Relaxed structures from a DFT study of interstitial H near the interface of Si3N4 on the polar faces of Al0.25Ga0.75N

They can include metastable forms and reference structures, such as a clean host or a free molecule. Learned potentials proposed many of the starting structures, and made any amorphous part.

A periodic cell (Al20Ga55H22N146Si50, charge -1), relaxed in r2SCAN:
293
Lattice="11.4786 0 0 -0.4415 11.4701 0 -0.3003 -0.2072 23.7841" pbc="T T T"
H 7.316 10.292 0.024
N 10.202 1.197 0.478
N 0.043 6.633 0.517
N 9.153 4.397 0.656
N 6.995 1.968 0.767
N 3.85 2.699 0.813
N 0.752 3.523 0.82
N 6.083 5.021 0.766
N 2.134 8.925 0.802
N 10.569 9.674 0.833
N 4.311 11.077 0.771
N 1.635 0.43 0.942
N 3.103 5.805 0.873
N 8.318 7.365 0.929
N 5.247 8.03 0.923
N 7.48 10.41 1.012
Ga 8.741 2.491 1.245
Ga 1.81 7.066 1.33
Al 9.262 10.963 1.331
Ga 6.545 0.268 1.422
Ga 3.362 0.893 1.441
Al 0.412 1.697 1.377
Ga 5.697 3.178 1.398
Ga 2.6 4.098 1.423
Ga 10.935 4.868 1.369
Ga 7.831 5.567 1.448
Ga 10.16 7.846 1.37
Al 0.846 10.198 1.415
Al 4.74 6.257 1.474
Ga 3.904 9.326 1.496
Ga 6.992 8.618 1.556
N 10.882 4.83 3.244
N 9.241 10.935 3.244
N 0.372 1.795 3.287
N 8.787 2.497 3.25
N 2.651 3.987 3.33
N 1.765 7.204 3.28
N 10.134 7.817 3.32
N 0.865 10.105 3.325
N 6.54 0.197 3.37
N 3.506 0.934 3.384
N 5.689 3.306 3.355
N 7.799 5.548 3.369
N 4.776 6.309 3.388
N 3.916 9.328 3.42
N 6.951 8.599 3.462
Ga 1.682 0.473 3.922
Ga 10.123 1.252 3.943
Ga 7.01 2.001 3.934
Ga 9.181 4.281 3.933
Ga 10.563 9.629 3.934
Ga 3.929 2.732 3.971
Ga 0.842 3.634 3.989
Al 6.059 5.057 3.974
Al 2.896 5.789 3.977
Ga 0.071 6.521 4.018
Ga 8.356 7.332 3.979
Al 5.204 8.052 4.013
Al 2.146 8.88 3.978
Ga 7.466 10.423 3.969
Ga 4.358 11.134 4.034
H 1.273 5.326 4.587
N 1.701 0.453 5.902
N 10.099 1.225 5.901
N 6.994 1.954 5.909
N 3.901 2.749 5.927
N 9.262 4.3 5.896
N 6.118 5.038 5.865
N 3.04 5.855 5.918
N 8.332 7.362 5.921
N 5.197 8.131 5.898
N 2.169 8.848 5.894
N 10.538 9.659 5.891
N 7.426 10.454 5.925
N 0.774 3.506 5.972
N -0.057 6.594 6.004
N 4.376 11.127 5.991
Al 6.553 0.211 6.532
Ga 8.771 2.503 6.509
Ga 5.672 3.258 6.53
Ga 2.569 4.053 6.529
Al 10.997 4.807 6.525
Ga 7.885 5.554 6.492
Ga 4.796 6.321 6.532
Al 1.72 7.091 6.507
Ga 10.105 7.886 6.544
Ga 6.977 8.642 6.5
Al 3.896 9.361 6.521
Ga 0.838 10.139 6.545
Ga 9.214 10.919 6.539
Ga 3.458 0.965 6.559
Ga 0.389 1.723 6.57
N 6.541 0.214 8.44
N 10.995 4.789 8.431
N 7.834 5.552 8.437
N 1.731 7.1 8.401
N 3.925 9.328 8.418
N 3.427 1 8.532
N 8.762 2.502 8.459
N 5.636 3.282 8.497
N 2.619 4.003 8.5
N 4.843 6.317 8.5
N 10.101 7.921 8.496
N 6.947 8.626 8.453
N 0.851 10.19 8.531
N 9.214 10.916 8.499
N 0.421 1.689 8.553
Ga 9.204 4.311 9.029
Ga -0.04 6.607 9.023
Ga 8.314 7.36 9.017
Al 5.227 8.091 9.034
Ga 10.09 1.234 9.113
Ga 6.986 1.997 9.088
Al 3.904 2.755 9.104
Ga 0.845 3.513 9.129
Al 6.116 5.031 9.053
Ga 3.029 5.814 9.087
Ga 2.157 8.858 9.117
Ga 7.433 10.406 9.081
Ga 4.312 11.133 9.06
Al 1.724 0.45 9.175
Ga 10.562 9.697 9.192
N 6.133 4.998 10.95
N 8.342 7.379 10.93
N 5.213 8.089 10.924
N 3.908 2.762 11.009
N 9.195 4.311 10.957
N 2.968 5.841 11.041
N -0.016 6.642 10.953
N 7.436 10.408 11.047
N 4.266 11.048 11.007
N 1.697 0.454 11.11
N 10.07 1.294 11.062
N 7.043 1.977 11.066
N 0.82 3.493 11.138
N 2.183 8.806 11.089
N 10.562 9.757 11.219
Ga 10.969 4.866 11.522
Ga 6.47 0.163 11.585
Al 8.788 2.577 11.58
Ga 5.676 3.228 11.63
Ga 7.863 5.618 11.584
Ga 4.786 6.271 11.552
Ga 10.1 7.9 11.599
Ga 6.985 8.596 11.564
Al 3.93 9.268 11.609
Ga 3.488 0.969 11.709
Al 0.354 1.707 11.655
Al 1.671 7.069 11.674
Ga 2.604 4.058 11.778
Ga 9.134 11.024 11.756
Ga 0.946 10.116 11.871
H 0.224 1.508 13.233
H 3.779 1.135 13.297
N 6.091 -0.009 13.416
N 8.938 2.942 13.388
N 10.79 5.199 13.453
N 8.072 5.769 13.502
N 5.005 6.107 13.454
N 1.392 7.147 13.549
N 9.99 7.816 13.496
N 6.977 8.28 13.453
N 4.056 8.69 13.56
N 5.573 3.141 13.724
N 2.95 4.272 13.655
N 9.017 -0.006 13.807
N 1.574 9.828 13.82
H 6.545 3.387 13.948
H -0.019 4.532 13.869
Si 9.145 4.563 13.934
Si 8.393 7.413 14.005
Si 5.487 7.615 14.042
H 4.26 9.624 13.955
Si -0.217 6.838 14.113
Si 4.552 4.653 14.207
H 0.438 2.645 14.287
Si 2.381 8.339 14.316
Si 5.581 1.33 14.427
H 9.316 10.968 14.357
Si 6.95 11.179 14.483
Si 8.828 1.717 14.565
N 0.546 3.381 14.999
N 7.245 1.38 15.135
Si 2.168 3.892 15.114
Si 0.89 10.597 15.111
N 1.517 0.8 15.373
N 10.664 10.641 15.534
N 9.198 4.316 15.602
N 3.364 2.73 15.702
N 8.461 7.855 15.713
N 4.647 0.451 15.764
N 10.086 1.83 15.768
N 5.685 7.649 15.755
N 6.582 10.172 15.786
N 4.704 4.83 15.94
N -0.387 6.789 15.867
Si 10.611 3.451 16.023
N 2.801 8.04 16.006
Si -0.109 0.802 16.135
Si 3.016 1.169 16.138
H 9.045 5.111 16.208
N 1.944 5.247 16.241
Si 7.031 8.585 16.294
Si 9.802 7.581 16.748
Si 4.366 7.922 16.746
Si 4.532 3.338 16.831
N 1.279 10.018 16.752
Si 5.262 10.858 16.775
H 6.415 2.057 16.912
Si 3.438 5.388 17.049
Si 0.494 5.746 17.001
Si -0.371 10.195 17.155
N 4.24 9.569 17.383
N 11.07 4.202 17.463
Si 2.503 9.158 17.452
N 5.691 2.358 17.57
H 6.81 6.041 17.681
N 2.587 1.344 17.785
N 10.295 8.912 17.794
N -0.151 0.312 17.861
N 9.395 6.429 17.938
N 4.049 6.695 17.947
N 6.851 0.117 18.027
N 3.486 3.996 18.046
N 7.08 8.763 18.006
H 2.032 0.608 18.193
N 0.601 6.741 18.436
H 8.736 2.131 18.511
Si 7.923 5.986 18.642
Si 7.367 10.355 18.734
Si 2.664 2.726 18.787
Si 10.055 3.88 18.901
Si 5.91 1.273 19.003
N 9.638 2.199 18.975
N 8.348 4.421 19.186
Si 10.563 6.506 19.224
N 2.103 8.84 19.186
Si 10.357 0.68 19.281
N 8.973 10.667 19.36
Si 10.104 9.29 19.498
Si 6.497 8.12 19.571
Si 4.269 6.27 19.671
N 4.973 -0.071 19.798
N 1.289 3.019 19.812
Si 1.6 7.259 19.791
N 10.923 4.97 19.922
N 3.808 2.295 19.97
N 5.418 4.897 20.001
N 2.56 5.851 20.12
N 7.492 6.854 20.094
N 4.889 7.918 20.119
N 6.395 2.473 20.218
N 9.892 7.764 20.167
N 6.636 9.749 20.171
Si 7.103 4.042 20.287
N 2.137 0.311 20.355
N -0.032 9.881 20.449
Si 1.714 10.056 20.432
Si 1.117 4.644 20.464
Si 3.77 0.733 20.642
Si 4.889 3.366 20.603
Si 4.777 9.732 20.655
Si 1.123 1.588 20.904
N 10.984 0.926 20.995
H -0.39 10.698 20.964
Si 8.689 7.362 21.322
N 0.699 7.358 21.401
H 0.161 8.224 21.365
N 3.134 9.871 21.524
Si 7.255 10.087 21.773
N 8.366 0.273 22.021
N 7.336 4.318 22.021
N 0.765 4.821 22.169
N 9.539 6.016 22.201
N 8.2 8.738 22.168
N 4.074 0.933 22.315
N 4.504 3.642 22.255
N 5.526 10.141 22.254
H 7.569 0.81 22.386
Si 9.806 1.248 22.387
N 1.671 2.292 22.381
N 10.102 3.027 22.366
H 5.465 6.133 22.385
Si -0.169 6.235 22.499
Si 8.945 4.393 22.679
Si 5.754 4.746 22.801
Si 4.05 10.823 22.811
Si 3.427 2.402 22.888
Si 0.369 3.342 22.89
H 1.921 8.736 23.566
H 10.214 9.432 23.593
H 7.971 7.319 23.703
H 4.974 7.865 23.686

A periodic cell (Al20Ga55H22N146Si50, net moment 1 μB), relaxed in r2SCAN:
293
Lattice="11.4786 0 0 -0.4415 11.4701 0 -0.3003 -0.2072 23.7841" pbc="T T T"
H 7.274 10.319 0.015
N 10.196 1.202 0.471
N 0.039 6.634 0.528
N 9.167 4.407 0.67
N 6.989 1.98 0.775
N 3.834 2.713 0.824
N 0.748 3.523 0.829
N 6.087 5.028 0.762
N 2.126 8.909 0.821
N 10.561 9.683 0.814
N 4.304 11.082 0.772
N 1.634 0.422 0.939
N 3.101 5.808 0.926
N 8.304 7.372 0.914
N 5.242 8.043 0.905
N 7.468 10.423 1
Ga 8.74 2.498 1.236
Al 0.403 1.683 1.35
Ga 1.793 7.057 1.347
Ga 10.14 7.859 1.327
Al 9.249 10.97 1.308
Ga 6.535 0.279 1.418
Ga 3.358 0.895 1.431
Ga 5.688 3.189 1.391
Ga 2.581 4.098 1.433
Ga 10.945 4.874 1.382
Ga 7.833 5.573 1.439
Al 4.76 6.27 1.444
Al 0.839 10.193 1.404
Ga 6.986 8.633 1.537
Ga 3.901 9.333 1.488
N 8.788 2.513 3.246
N 9.227 10.939 3.227
N 0.357 1.761 3.267
N 10.94 4.843 3.286
N 1.741 7.142 3.335
N 10.104 7.843 3.288
N 0.859 10.084 3.317
N 6.528 0.207 3.365
N 3.492 0.951 3.378
N 5.666 3.32 3.35
N 2.596 4.037 3.373
N 7.818 5.55 3.362
N 4.815 6.328 3.367
N 6.946 8.613 3.445
N 3.899 9.324 3.414
Ga 1.683 0.451 3.915
Ga 10.098 1.244 3.936
Ga 6.999 2.012 3.926
Ga 9.193 4.286 3.942
Al 3.024 5.827 3.915
Ga 10.547 9.65 3.924
Ga 3.91 2.747 3.98
Ga 0.807 3.53 3.957
Al 6.081 5.058 3.968
Ga -0.025 6.604 3.981
Ga 8.332 7.343 3.971
Al 5.213 8.077 4.007
Al 2.138 8.868 3.987
Ga 7.455 10.434 3.963
Ga 4.346 11.143 4.029
H 1.31 5.334 4.782
N 1.694 0.458 5.889
N 10.094 1.227 5.89
N 6.988 1.958 5.899
N 3.897 2.749 5.925
N 0.772 3.527 5.933
N 9.253 4.301 5.895
N 6.109 5.043 5.855
N 3.014 5.849 5.866
N 8.33 7.363 5.909
N 5.191 8.132 5.888
N 2.163 8.853 5.891
N 10.533 9.657 5.877
N 7.42 10.457 5.916
N -0.047 6.576 5.957
N 4.369 11.13 5.981
Al 6.546 0.214 6.528
Ga 8.761 2.501 6.509
Ga 5.67 3.259 6.531
Ga 2.574 4.043 6.532
Al 10.979 4.802 6.525
Ga 7.876 5.558 6.494
Ga 4.792 6.325 6.522
Al 1.72 7.103 6.499
Ga 10.1 7.887 6.536
Ga 6.974 8.647 6.501
Al 3.892 9.367 6.521
Ga 0.83 10.144 6.547
Ga 9.207 10.919 6.539
Ga 3.453 0.963 6.56
Ga 0.381 1.725 6.562
N 6.536 0.216 8.432
N 10.991 4.791 8.419
N 7.827 5.554 8.43
N 1.726 7.098 8.385
N 6.943 8.627 8.446
N 3.921 9.329 8.411
N 3.421 1.001 8.524
N 0.416 1.697 8.533
N 8.757 2.503 8.452
N 5.631 3.284 8.49
N 2.612 4.005 8.489
N 4.831 6.317 8.48
N 10.102 7.915 8.477
N 0.846 10.191 8.521
N 9.21 10.916 8.492
Ga 9.198 4.312 9.029
Ga -0.042 6.605 9.026
Ga 8.312 7.36 9.015
Al 5.222 8.093 9.031
Ga 10.085 1.235 9.111
Ga 6.98 1.998 9.09
Al 3.9 2.755 9.105
Ga 0.84 3.515 9.133
Al 6.109 5.031 9.051
Ga 3.022 5.815 9.09
Ga 2.153 8.859 9.115
Ga 7.427 10.409 9.083
Ga 4.309 11.134 9.064
Al 1.718 0.452 9.171
Ga 10.558 9.696 9.191
N 6.128 5 10.944
N -0.019 6.643 10.948
N 8.341 7.381 10.924
N 5.209 8.088 10.916
N 3.902 2.763 11.003
N 9.193 4.313 10.952
N 2.964 5.841 11.037
N 7.43 10.411 11.044
N 4.262 11.049 11.004
N 1.687 0.453 11.095
N 10.067 1.295 11.055
N 7.038 1.98 11.062
N 0.817 3.494 11.133
N 2.179 8.806 11.081
N 10.557 9.756 11.21
Ga 10.966 4.867 11.526
Ga 6.464 0.167 11.588
Al 8.785 2.579 11.579
Ga 5.669 3.229 11.631
Ga 7.859 5.62 11.583
Ga 4.782 6.273 11.556
Ga 10.097 7.901 11.601
Ga 6.982 8.597 11.563
Al 3.927 9.268 11.608
Ga 3.476 0.968 11.712
Al 0.351 1.706 11.654
Al 1.668 7.07 11.675
Ga 2.603 4.057 11.782
Ga 9.129 11.025 11.758
Ga 0.942 10.117 11.87
H 0.225 1.505 13.231
H 3.723 1.125 13.29
N 6.092 0.007 13.419
N 8.939 2.945 13.385
N 6.977 8.283 13.45
N 10.79 5.201 13.452
N 8.072 5.771 13.498
N 5.005 6.111 13.453
N 1.392 7.151 13.547
N 9.99 7.818 13.494
N 4.055 8.694 13.556
N 5.574 3.142 13.725
N 2.951 4.276 13.655
N 9.02 -0.004 13.802
N 1.571 9.831 13.814
H 6.547 3.393 13.942
H -0.019 4.535 13.87
Si 9.145 4.566 13.934
Si 8.392 7.416 14.005
Si 5.486 7.619 14.042
H 4.258 9.628 13.951
Si -0.216 6.841 14.115
Si 4.553 4.657 14.21
H 0.441 2.649 14.292
Si 2.38 8.343 14.315
Si 5.601 1.342 14.445
H 9.319 10.971 14.354
Si 6.954 11.182 14.483
Si 8.835 1.721 14.565
N 0.548 3.388 15
N 7.256 1.384 15.143
Si 2.17 3.898 15.117
Si 0.892 10.604 15.107
N 1.521 0.806 15.374
N 10.666 10.648 15.53
N 9.199 4.32 15.602
N 3.367 2.738 15.705
N 8.461 7.857 15.712
N 4.655 0.463 15.767
N 10.091 1.836 15.768
N 5.685 7.654 15.754
N 6.584 10.176 15.786
N 4.706 4.836 15.942
N -0.386 6.792 15.867
Si 10.613 3.457 16.025
N 2.803 8.046 16.005
Si -0.104 0.808 16.134
Si 3.019 1.177 16.14
H 9.041 5.114 16.208
N 1.947 5.253 16.243
Si 7.032 8.588 16.294
Si 9.802 7.585 16.748
Si 4.367 7.928 16.746
N 1.28 10.022 16.749
Si 4.536 3.345 16.836
Si 5.264 10.864 16.776
H 6.423 2.067 16.922
Si 0.497 5.752 17.002
Si 3.44 5.394 17.05
Si -0.371 10.198 17.151
N 4.241 9.575 17.384
N 11.071 4.208 17.466
Si 2.504 9.165 17.45
N 5.695 2.367 17.578
H 6.808 6.044 17.688
N 2.591 1.351 17.788
N 10.296 8.916 17.793
N -0.149 0.315 17.86
N 9.395 6.433 17.939
N 4.05 6.701 17.95
N 6.851 0.121 18.029
N 7.08 8.767 18.007
N 3.489 4.004 18.051
H 2.032 0.615 18.192
N 0.603 6.746 18.439
H 8.746 2.136 18.493
Si 7.924 5.991 18.645
Si 7.369 10.359 18.734
Si 2.665 2.733 18.789
Si 10.058 3.885 18.904
Si 5.915 1.277 19.006
N 9.638 2.204 18.977
N 8.351 4.427 19.192
Si 10.564 6.511 19.223
N 2.104 8.848 19.188
Si 10.357 0.684 19.275
N 8.974 10.67 19.36
Si 10.107 9.295 19.496
Si 6.497 8.124 19.57
Si 4.27 6.278 19.672
N 4.975 -0.062 19.806
N 1.29 3.026 19.817
Si 1.602 7.267 19.791
N 10.925 4.977 19.93
N 3.803 2.305 19.979
N 5.421 4.904 20.013
N 2.561 5.859 20.126
N 7.494 6.861 20.098
N 4.89 7.923 20.123
N 6.394 2.478 20.227
N 9.897 7.77 20.169
N 6.636 9.754 20.172
Si 7.105 4.045 20.289
N 2.137 0.318 20.361
Si 1.714 10.063 20.433
Si 1.121 4.653 20.465
N -0.032 9.887 20.452
Si 3.77 0.742 20.646
Si 4.889 3.372 20.607
Si 4.778 9.737 20.655
Si 1.123 1.595 20.904
N 10.983 0.935 20.995
H -0.391 10.701 20.967
Si 8.691 7.372 21.32
N 0.702 7.368 21.411
H 0.162 8.233 21.37
N 3.134 9.877 21.528
Si 7.257 10.093 21.77
N 8.364 0.282 22.012
N 7.342 4.322 22.028
N 0.77 4.829 22.178
N 9.542 6.028 22.21
N 8.204 8.746 22.174
H 7.56 0.827 22.349
N 4.07 0.941 22.324
N 4.504 3.649 22.263
N 5.528 10.147 22.259
Si 9.803 1.256 22.37
N 1.665 2.296 22.389
N 10.103 3.036 22.371
H 5.468 6.143 22.389
Si -0.167 6.242 22.494
Si 8.951 4.404 22.681
Si 5.76 4.753 22.792
Si 4.047 10.828 22.807
Si 3.421 2.412 22.889
Si 0.366 3.349 22.89
H 1.905 8.694 23.584
H 10.208 9.451 23.574
H 7.947 7.324 23.687
H 4.972 7.893 23.668

A periodic cell (Al20Ga55H22N146Si50, charge +1), relaxed in HSE06:
293
Lattice="11.4786 0 0 -0.4415 11.4701 0 -0.3003 -0.2072 23.7841" pbc="T T T"
H 7.297 10.352 0.014
N 10.194 1.208 0.473
N 0.017 6.638 0.498
N 9.177 4.411 0.665
N 6.107 5.026 0.723
N 6.991 1.992 0.793
N 3.84 2.716 0.801
N 0.735 3.524 0.812
N 5.255 8.087 0.847
N 2.131 8.949 0.792
N 10.563 9.694 0.822
N 4.308 11.092 0.764
N 8.298 7.382 0.908
N 1.636 0.438 0.953
N 7.472 10.44 1.003
Ga 8.743 2.501 1.24
N 3.091 5.828 1.21
Al 4.868 6.315 1.345
Ga 1.705 7.146 1.275
Ga 10.123 7.877 1.328
Al 9.25 10.983 1.319
Ga 6.538 0.289 1.422
Ga 3.366 0.896 1.432
Al 0.39 1.68 1.357
Ga 5.692 3.2 1.388
Ga 2.539 3.995 1.397
Ga 10.943 4.879 1.386
Ga 7.849 5.579 1.431
Al 0.831 10.217 1.419
Ga 6.997 8.656 1.537
Ga 3.907 9.353 1.486
Al 3.06 5.87 3.135
N 8.79 2.525 3.249
N 9.229 10.948 3.235
N 0.36 1.775 3.273
N 5.655 3.337 3.346
N 10.971 4.857 3.3
N 4.874 6.361 3.29
N 1.709 7.155 3.304
N 10.102 7.849 3.287
N 0.864 10.089 3.324
N 6.524 0.217 3.368
N 3.494 0.974 3.379
N 2.575 4.064 3.37
N 7.829 5.553 3.355
N 6.947 8.626 3.443
N 3.896 9.327 3.408
Ga 1.687 0.46 3.919
Ga 10.097 1.253 3.944
Ga 6.995 2.025 3.928
Ga 9.204 4.293 3.95
Ga 10.547 9.657 3.932
Ga 3.904 2.774 3.996
Ga 0.806 3.538 3.974
Al 6.088 5.069 3.962
Ga -0.032 6.616 3.988
Ga 8.329 7.35 3.974
Al 5.217 8.09 4.007
Al 2.139 8.865 3.996
Ga 7.453 10.447 3.97
Ga 4.344 11.156 4.034
H 2.968 5.647 5.132
N 6.098 5.05 5.849
N 1.692 0.464 5.892
N 10.091 1.229 5.893
N 6.98 1.965 5.899
N 3.886 2.753 5.936
N 0.778 3.544 5.928
N 9.254 4.304 5.898
N -0.029 6.563 5.938
N 8.329 7.362 5.908
N 5.185 8.12 5.886
N 2.159 8.845 5.897
N 10.533 9.653 5.881
N 7.418 10.458 5.919
N 4.365 11.124 5.982
N 2.985 5.817 6.126
Al 6.544 0.216 6.536
Ga 8.757 2.501 6.518
Ga 5.664 3.262 6.544
Al 10.982 4.803 6.535
Ga 7.875 5.558 6.5
Ga 10.103 7.878 6.538
Ga 6.974 8.649 6.509
Al 3.892 9.361 6.531
Ga 9.206 10.918 6.548
Ga 3.453 0.955 6.573
Ga 0.374 1.731 6.566
Ga 2.545 3.967 6.633
Ga 4.825 6.332 6.574
Al 1.676 7.132 6.558
Ga 0.826 10.152 6.555
N 6.533 0.214 8.437
N 10.991 4.787 8.427
N 7.822 5.549 8.433
N 1.714 7.101 8.423
N 6.939 8.624 8.449
N 3.919 9.323 8.418
N 3.422 0.996 8.531
N 0.411 1.697 8.532
N 8.754 2.5 8.456
N 5.625 3.283 8.498
N 4.832 6.315 8.511
N 10.1 7.907 8.476
N 0.843 10.189 8.524
N 9.207 10.911 8.495
N 2.602 3.985 8.553
Ga 9.195 4.307 9.038
Ga 8.307 7.356 9.025
Ga 10.081 1.231 9.117
Ga 6.979 1.996 9.1
Al 3.903 2.742 9.141
Al 6.109 5.026 9.076
Ga 3.016 5.812 9.121
Ga -0.053 6.599 9.052
Al 5.222 8.093 9.054
Ga 2.152 8.865 9.137
Ga 7.424 10.407 9.092
Ga 4.309 11.128 9.075
Al 1.713 0.451 9.179
Ga 0.824 3.504 9.172
Ga 10.555 9.691 9.2
N 8.338 7.375 10.93
N 5.208 8.083 10.934
N 3.906 2.753 11.029
N 9.192 4.309 10.958
N 6.127 4.992 10.962
N -0.025 6.635 10.967
N 4.263 11.041 11.012
N 1.683 0.447 11.098
N 10.064 1.29 11.056
N 7.037 1.975 11.067
N 2.962 5.836 11.057
N 2.176 8.804 11.093
N 7.428 10.406 11.052
N 0.81 3.487 11.155
N 10.553 9.75 11.214
Ga 10.961 4.86 11.547
Ga 6.463 0.163 11.599
Al 8.784 2.574 11.586
Ga 7.859 5.615 11.595
Ga 4.782 6.266 11.573
Ga 10.092 7.897 11.615
Ga 6.981 8.592 11.577
Al 3.925 9.262 11.622
Ga 3.472 0.955 11.724
Al 0.346 1.696 11.666
Ga 5.672 3.22 11.652
Al 1.665 7.068 11.69
Ga 2.602 4.049 11.799
Ga 9.126 11.023 11.765
Ga 0.938 10.113 11.88
H 0.22 1.479 13.24
H 3.698 1.103 13.305
N 6.096 0.019 13.431
N 8.941 2.94 13.391
N 10.792 5.193 13.468
N 8.075 5.761 13.506
N 5.01 6.096 13.466
N 9.985 7.808 13.504
N 6.975 8.27 13.46
N 1.385 7.15 13.558
N 4.053 8.681 13.566
N 5.573 3.131 13.745
N 2.95 4.273 13.669
N 9.021 -0.003 13.81
N 1.57 9.826 13.82
H -0.022 4.528 13.89
Si 9.148 4.559 13.941
H 6.543 3.385 13.964
Si 8.39 7.403 14.015
H 4.258 9.612 13.962
Si -0.221 6.835 14.122
Si 5.484 7.606 14.05
Si 4.55 4.645 14.225
H 0.451 2.64 14.313
Si 2.377 8.34 14.322
H 9.319 10.976 14.363
Si 5.614 1.345 14.464
Si 6.957 11.186 14.492
Si 8.843 1.719 14.573
N 0.554 3.382 15.014
Si 2.173 3.898 15.132
Si 0.897 10.601 15.114
N 7.265 1.381 15.159
N 1.527 0.802 15.383
N 10.673 10.648 15.535
N 9.202 4.309 15.607
N 3.369 2.739 15.714
N 8.46 7.848 15.72
N 4.661 0.469 15.774
N 10.1 1.833 15.774
N 5.685 7.647 15.76
N 6.584 10.172 15.789
N -0.39 6.785 15.872
Si 10.617 3.453 16.03
N 4.701 4.832 15.956
N 2.803 8.043 16.013
Si -0.095 0.805 16.137
Si 3.026 1.177 16.145
H 9.041 5.1 16.214
N 1.943 5.248 16.258
Si 7.03 8.584 16.291
Si 4.369 7.928 16.75
Si 4.532 3.341 16.846
Si 9.803 7.579 16.75
N 1.282 10.021 16.752
Si 5.267 10.861 16.776
H 6.412 2.053 16.923
Si 0.488 5.747 17.006
Si 3.436 5.391 17.058
Si -0.368 10.195 17.152
Si 2.507 9.161 17.445
N 4.24 9.573 17.382
N 11.068 4.211 17.472
N 5.688 2.355 17.581
H 6.807 6.044 17.689
N 2.59 1.351 17.79
N 10.299 8.91 17.793
N -0.145 0.309 17.863
N 9.4 6.428 17.944
N 6.847 0.115 18.03
N 4.048 6.701 17.954
N 7.079 8.765 18.006
N 3.495 4.005 18.067
H 2.019 0.62 18.185
N 0.602 6.741 18.442
H 8.761 2.139 18.494
Si 7.928 5.99 18.643
Si 7.368 10.355 18.729
Si 2.666 2.729 18.79
Si 10.064 3.887 18.905
Si 5.91 1.27 19.001
N 9.649 2.206 18.983
N 8.356 4.426 19.191
Si 10.565 6.513 19.225
N 2.108 8.843 19.185
Si 10.361 0.68 19.272
N 8.974 10.668 19.358
Si 10.107 9.295 19.489
Si 6.496 8.121 19.562
Si 4.271 6.279 19.666
N 4.979 -0.069 19.806
N 1.292 3.029 19.819
Si 1.603 7.263 19.779
N 10.931 4.979 19.938
N 3.795 2.297 19.987
N 5.426 4.905 20.026
N 2.562 5.859 20.13
N 7.491 6.856 20.095
N 4.891 7.923 20.122
N 6.388 2.478 20.218
N 9.893 7.772 20.172
N 6.636 9.749 20.169
Si 7.104 4.043 20.274
N 2.136 0.313 20.356
N -0.028 9.883 20.446
Si 1.715 10.058 20.421
Si 1.129 4.659 20.457
Si 3.769 0.729 20.639
Si 4.889 3.366 20.594
Si 4.781 9.736 20.646
Si 1.126 1.594 20.894
N 10.988 0.93 20.998
H -0.385 10.696 20.96
Si 8.68 7.37 21.308
H 0.153 8.225 21.345
N 0.693 7.361 21.395
N 3.138 9.883 21.52
Si 7.26 10.08 21.763
N 8.373 0.265 22.021
N 7.351 4.308 22.014
N 0.78 4.831 22.183
N 9.531 6.019 22.197
N 8.189 8.728 22.181
H 7.567 0.817 22.33
N 4.072 0.936 22.317
N 4.502 3.649 22.254
N 5.53 10.14 22.255
Si 9.809 1.246 22.364
N 1.664 2.296 22.385
N 10.104 3.029 22.37
H 5.463 6.136 22.378
Si -0.19 6.234 22.453
Si 8.955 4.398 22.672
Si 5.779 4.739 22.748
Si 4.053 10.828 22.793
Si 3.424 2.405 22.86
Si 0.354 3.342 22.866
H 5.011 8.007 23.619
H 1.908 8.782 23.557
H 10.214 9.471 23.584
H 7.947 7.35 23.683
